Relaxed point defects in CdAlSbSe (R3m)

Each is one defect in a periodic cell, named by the atoms that it adds and removes. Nearby atoms may have rearranged, and its site needn't be the most stable one. Unless it was free, the lattice is the bulk crystal's, which may come from another functional.

One Se vacancy (Al16Cd16Sb16Se15), relaxed in r2SCANh:
63
Lattice="8.6808 -5.0119 -7.067 0 10.0237 -7.067 17.3616 10.0237 -7.067" pbc="T T T"
Se 23.884 13.764 -20.177
Al 23.904 13.733 -17.746
Sb 21.706 12.511 -16.921
Cd 12.988 5.071 -14.15
Cd 15.223 8.769 -14.199
Cd 17.381 12.506 -14.199
Cd 19.466 16.29 -14.15
Cd 8.68 5.014 -14.131
Cd 19.528 8.775 -14.144
Cd 13.035 12.523 -14.114
Se 21.721 7.509 -13.171
Se 10.851 3.76 -13.114
Se 15.19 3.802 -13.138
Se 8.704 7.519 -13.11
Se 13.021 7.542 -13.092
Se 17.37 7.491 -13.149
Se 10.815 11.346 -13.14
Se 15.219 11.262 -13.142
Se 19.561 11.286 -13.149
Se 12.945 15.035 -13.14
Se 17.342 15.026 -13.092
Al 19.537 3.73 -10.762
Al 15.197 3.725 -10.704
Al 10.826 3.775 -10.676
Al 8.741 7.517 -10.679
Al 17.368 7.506 -10.719
Al 21.698 7.522 -10.75
Al 10.892 11.257 -10.727
Al 15.22 11.262 -10.707
Al 19.547 11.28 -10.719
Al 13.06 15.013 -10.727
Al 13.005 7.473 -10.634
Sb 17.383 2.413 -9.95
Sb 19.54 6.241 -9.869
Sb 6.529 6.256 -9.913
Sb 8.7 10.032 -9.854
Sb 10.89 13.762 -9.861
Sb 13.016 2.511 -9.833
Sb 15.214 6.233 -9.829
Sb 13.05 10.001 -9.831
Sb 17.388 10.01 -9.843
Sb 15.227 13.772 -9.831
Sb 8.701 2.548 -9.659
Sb 10.826 6.229 -9.659
Cd 6.164 6.467 -7.216
Cd 6.561 -1.176 -7.051
Cd 4.416 2.461 -7.084
Cd 12.981 9.944 -7.051
Cd 8.758 9.983 -7.084
Cd 10.851 -1.2 -7.05
Cd 15.147 6.241 -7.05
Cd 8.825 3.162 -6.796
Cd 10.356 5.814 -6.796
Se 6.674 1.381 -6.107
Se 4.304 4.994 -6.071
Se 10.823 8.568 -6.107
Al 8.814 4.937 -3.933
Al 6.54 1.266 -3.695
Al 4.374 5.026 -3.637
Al 0.032 5.05 -3.567
Sb 6.603 3.789 -2.883
Sb 4.366 0.008 -2.802
Sb 2.211 3.758 -2.762
